Relaxed surfaces of PmAgGa3 (I-4m2)

Miller indices refer to the conventional cell with roughly a = 4.3 Å, c = 11.0 Å. A slab's termination, or an adsorbate's site, needn't be the most stable one. Unless it was free, the lattice is the bulk crystal's, which may come from another functional.

A (001) slab (6 Ag, 18 Ga and 6 Pm atoms), relaxed in r2SCAN+rVV10 with the first 12 atoms held:
30
Lattice="4.2178 0 0 0 8.4356 0 0 0 31.7325" pbc="T T F"
Pm 2.109 2.109 13.158
Pm 2.109 6.327 13.158
Ga 0 0 14.369
Ga 0 4.218 14.369
Ga 2.109 0 15.866
Ag 0 2.109 15.866
Ga 2.109 4.218 15.866
Ag 0 6.327 15.866
Ga 2.109 2.109 17.363
Ga 2.109 6.327 17.363
Pm 0 0 18.575
Pm 0 4.218 18.575
Pm 0 0.004 8.175
Ga 2.109 2.11 8.805
Ga 2.109 6.332 8.786
Ga 0 2.18 10.409
Ag 2.109 4.224 10.411
Ga 0 6.26 10.395
Ag 2.109 8.434 10.567
Ga 0 4.226 11.947
Ga 0 8.431 11.951
Ga 2.109 2.109 19.754
Ga 2.109 6.325 19.819
Ga 0 6.331 21.239
Ag 2.109 0.063 21.292
Ga 0 2.111 21.3
Ag 2.109 4.152 21.302
Ga 0 0.058 22.958
Ga 0 4.165 22.959
Pm 2.109 6.33 23.559

A (100) slab (6 Ag, 18 Ga and 6 Pm atoms), relaxed in r2SCAN+rVV10:
30
Lattice="4.2178 0 0 0 10.835 0 0 0 26.0245" pbc="T T F"
Ga 0 4.318 7.415
Ga 2.109 8.243 7.539
Ag 2.109 2.819 7.687
Ga 0 6.849 7.699
Pm 0 10.534 7.851
Ga 0 2.761 9.648
Ga 2.109 1.172 9.689
Pm 2.109 5.469 9.806
Ga 2.109 9.54 9.882
Ag 0 8.08 9.983
Pm 0 0 11.942
Ag 2.109 2.655 11.851
Ga 0 4.151 11.888
Ga 0 6.565 12.029
Ga 2.109 8.096 12.046
Ga 2.109 1.148 13.996
Ga 0 2.678 13.979
Pm 2.109 5.418 14.083
Ga 2.109 9.569 14.137
Ag 0 8.072 14.174
Ag 2.109 2.662 16.042
Ga 0 4.123 16.142
Pm 0 0.051 16.219
Ga 0 6.59 16.335
Ga 2.109 8.178 16.376
Pm 2.109 5.117 18.174
Ga 2.109 1.432 18.326
Ag 0 8.236 18.338
Ga 0 2.825 18.485
Ga 2.109 9.736 18.61

A (213) slab (7 Ag, 21 Ga and 7 Pm atoms), relaxed in r2SCAN+rVV10 with the first 13 atoms held:
35
Lattice="6.1842 0 0 1.4383 9.321 0 0 0 26.9088" pbc="T T F"
Ag 1.654 9.288 11.227
Ga 6.4 2.83 12.063
Ga 4.369 1.234 12.206
Pm 3.308 4.261 12.481
Ga 2.246 7.288 12.756
Ag 6.4 5.693 12.899
Ga 6.4 8.555 13.735
Ga 4.369 6.96 13.878
Pm 1.869 0.666 14.153
Ga 0.808 3.693 14.428
Ag 4.961 2.097 14.571
Ga 4.961 4.96 15.407
Ga 2.931 3.365 15.55
Ga 4.976 9.065 7.857
Ag 3.162 7.339 8.198
Ga 1.509 1.038 8.523
Ga 7.174 8.597 8.818
Pm 4.749 2.183 9.218
Ga 3.675 5.083 9.276
Ag 1.662 3.521 9.456
Ga 1.642 6.421 10.305
Ga 5.823 4.833 10.437
Pm 4.802 7.807 10.851
Ga 2.247 1.51 11.044
Pm 1.799 6.451 15.777
Ga 5.582 0.125 16.127
Ag 4.876 7.857 16.239
Ga 3.57 1.514 17.301
Pm 6.552 2.872 17.398
Ga 2.967 9.235 17.483
Ga 5.399 5.796 17.926
Ag 3.395 4.145 17.965
Ga 1.465 5.531 18.891
Ga 3.377 7.155 18.895
Pm 6.462 8.441 18.903

A (215) slab (8 Ag, 24 Ga and 8 Pm atoms), relaxed in r2SCAN+rVV10 with the first 18 atoms held:
40
Lattice="8.5921 0 0 -3.4158 7.8839 0 0 0 26.1507" pbc="T T F"
Pm 4.451 0.462 10.941
Ga 4.722 3.669 10.857
Ga 0.764 5.14 11.026
Ga 3.261 5.757 11.297
Ag 7.712 0.578 12.008
Ga 1.616 1.195 12.28
Ga 6.25 2.666 12.448
Pm -2.071 5.872 12.364
Ga 0.155 3.283 12.72
Ag 1.19 5.988 13.431
Ga 3.687 6.605 13.702
Pm 3.416 3.399 13.787
Ga 3.145 0.192 13.871
Ga 5.641 0.809 14.142
Ag 6.677 3.514 14.854
Ga 0.581 4.131 15.125
Pm 0.31 0.925 15.21
Ga 5.215 5.602 15.294
Ga 5.824 0.778 7.881
Ag 3.357 0.227 7.969
Ga 1.815 2.374 8.177
Ga 4.444 2.937 8.347
Pm 2.222 5.397 8.263
Ag 5.391 5.41 9.061
Ga -0.706 5.943 9.177
Pm -0.991 2.858 9.537
Ga 3.963 7.59 9.491
Ga 1.273 0.27 9.77
Ag 2.257 3.058 10.672
Ga -0.901 6.256 15.571
Ag 3.436 1.048 16.352
Pm 2.289 6.389 16.605
Ga 5.929 1.707 16.663
Ga 2.128 3.294 16.969
Ga 4.604 3.911 17.153
Ag 5.482 6.425 17.741
Pm -0.799 3.841 17.888
Ga -0.5 6.967 18.122
Ga 1.314 1.185 18.183
Ga 7.473 0.636 18.281
